Relaxed structures from a DFT study of interstitial C at the coincidence interface of B20 CoSi(001) with Ru(0001)

They can include metastable forms and reference structures, such as a clean host or a free molecule. Learned potentials proposed many of the starting structures, and made any amorphous part.

A slab (Co60Ru60Si60, net moment 3.7 μB), relaxed in r2SCAN with the first 35 atoms held:
180
Lattice="8.7644 4.3822 0 -4.3822 8.7644 0 0 0 33.05" pbc="T T F"
Ru 1.381 4.234 12.715
Ru 6.152 5.039 12.69
Ru -1.704 7.624 12.703
Ru 2.967 8.652 12.695
Ru 4.85 10.353 12.693
Ru 2.334 11.246 12.71
Ru 2.068 1.656 12.791
Ru 4.05 3.344 12.825
Ru -1.215 5.095 12.826
Ru 0.808 6.862 12.789
Ru 5.459 7.745 12.759
Ru -0.606 2.473 12.948
Ru 0.221 9.456 12.897
Ru 3.491 5.972 13.019
Ru 4.301 12.973 13.023
Si -2.846 5.906 14.739
Co 2.367 3.61 14.833
Co 6.685 3.731 14.821
Si 1.518 5.778 14.766
Si 5.727 5.969 14.778
Co 2.265 7.986 14.801
Co -2.191 8.228 14.836
Si 1.44 10.272 14.757
Si 1.256 1.531 14.917
Co 6.71 8.083 14.86
Si 0.047 8.065 15.22
Si 0.102 3.701 15.255
Si 4.454 8.05 15.285
Si 4.497 3.641 15.475
Co 3.595 10.253 15.525
Si 4.423 12.406 15.517
Co -0.761 5.935 15.567
Co -0.76 10.262 15.617
Co 3.602 5.895 15.703
Co 7.911 5.92 15.659
Ru 3.558 1.847 6.515
Ru 0.937 2.721 6.538
Ru -1.686 3.589 6.514
Ru 5.606 3.608 6.528
Ru 2.986 4.473 6.525
Ru 0.351 5.344 6.525
Ru 7.659 5.351 6.518
Ru -2.263 6.23 6.516
Ru 5.022 6.22 6.523
Ru 2.4 7.1 6.514
Ru -0.224 7.973 6.512
Ru 4.44 8.849 6.513
Ru -2.861 8.868 6.522
Ru 1.823 9.734 6.506
Ru 3.861 11.488 6.497
Ru 0.264 9.475 8.542
Ru 4.934 10.356 8.539
Ru 2.02 1.568 8.588
Ru -0.617 2.451 8.569
Ru 4.047 3.335 8.559
Ru 1.44 4.205 8.585
Ru -1.199 5.063 8.564
Ru 6.119 5.085 8.575
Ru 3.469 5.955 8.578
Ru 0.857 6.832 8.563
Ru -1.782 7.709 8.556
Ru 5.535 7.7 8.555
Ru 2.884 8.576 8.551
Ru 2.315 11.213 8.555
Ru 4.366 12.984 8.559
Ru 5.597 3.591 10.648
Ru -0.217 8.007 10.643
Ru 4.456 8.858 10.617
Ru 3.861 11.543 10.65
Ru 3.599 1.86 10.687
Ru 0.913 2.721 10.715
Ru -1.683 3.591 10.719
Ru 3.011 4.502 10.731
Ru 0.328 5.379 10.673
Ru 7.723 5.372 10.716
Ru -2.268 6.214 10.656
Ru 5.006 6.242 10.69
Ru 2.412 7.102 10.719
Ru -2.851 8.846 10.72
Ru 1.802 9.727 10.663
Co 1.346 4.912 16.892
Co 5.728 4.955 16.925
Si -2.146 7.192 16.929
Co 1.348 9.297 16.874
Co 5.713 9.343 16.877
Si 2.245 11.55 16.94
Si 2.248 2.777 16.978
Si 2.219 7.156 16.966
Si 6.598 7.202 16.971
Co -3.052 9.342 16.971
Si -0.789 4.98 17.712
Si -0.777 9.35 17.741
Si 3.592 9.357 17.72
Co 0.101 2.74 17.844
Co 4.496 2.718 17.817
Si 3.604 4.976 17.787
Si 7.959 4.99 17.772
Co 0.093 7.104 17.825
Co 4.486 7.124 17.849
Co 4.467 11.489 17.806
Co 2.276 3.664 19.1
Co 6.654 3.655 19.089
Si 1.402 5.797 19.15
Co -2.096 8.038 19.09
Co 2.269 8.049 19.082
Co 6.656 8.063 19.088
Si 1.406 10.176 19.144
Si 5.786 10.19 19.133
Si 1.405 1.422 19.168
Si 5.786 5.805 19.162
Si 0.029 3.617 19.968
Si 4.421 3.607 19.964
Co -0.844 5.854 20.006
Co 3.542 5.854 20.023
Co 7.92 5.851 20.022
Si 0.036 7.995 19.965
Si 4.411 8.003 19.965
Co -0.834 10.237 20.02
Co 3.545 10.235 20.008
Si 4.42 12.373 19.955
Si 2.22 2.792 21.344
Co 1.352 4.937 21.297
Co 5.73 4.921 21.302
Si -2.153 7.172 21.34
Si 2.223 7.178 21.342
Si 6.609 7.176 21.341
Co -3.032 9.307 21.295
Co 1.354 9.318 21.297
Co 5.735 9.314 21.291
Si 2.229 11.554 21.341
Si -0.787 9.363 22.15
Co 0.078 2.749 22.211
Co 4.468 2.746 22.232
Si -0.784 4.987 22.152
Si 3.595 4.992 22.159
Si 7.979 4.985 22.157
Co 0.083 7.13 22.213
Co 4.472 7.137 22.211
Si 3.596 9.37 22.152
Co 4.471 11.514 22.211
Co 2.297 3.67 23.484
Co 6.666 3.676 23.486
Co -2.099 8.063 23.486
Co 2.287 8.054 23.49
Co 6.665 8.06 23.484
Si 1.389 1.435 23.555
Si 1.396 5.814 23.558
Si 5.775 5.812 23.557
Si 1.402 10.191 23.559
Si 5.776 10.196 23.557
Si 0.028 3.612 24.371
Si 4.411 3.614 24.382
Co -0.859 5.838 24.382
Co 3.533 5.844 24.382
Co 7.908 5.847 24.384
Si 0.029 7.987 24.373
Si 4.409 7.995 24.371
Co -0.863 10.23 24.376
Co 3.532 10.229 24.38
Si 4.408 12.38 24.371
Co 1.386 4.905 25.653
Co 5.769 4.913 25.656
Co -2.996 9.29 25.654
Co 1.384 9.291 25.655
Co 5.761 9.288 25.655
Si 2.26 2.761 25.936
Si -2.123 7.139 25.936
Si 2.257 7.144 25.92
Si 6.643 7.144 25.946
Si 2.259 11.525 25.93
Co 0.068 2.706 26.5
Co 4.449 2.698 26.503
Si 3.619 4.901 26.535
Si 8.004 4.92 26.545
Co 0.065 7.083 26.497
Co 4.444 7.084 26.5
Si -0.755 9.292 26.546
Si 3.618 9.303 26.541
Co 4.448 11.473 26.494
Si -0.756 4.915 26.55
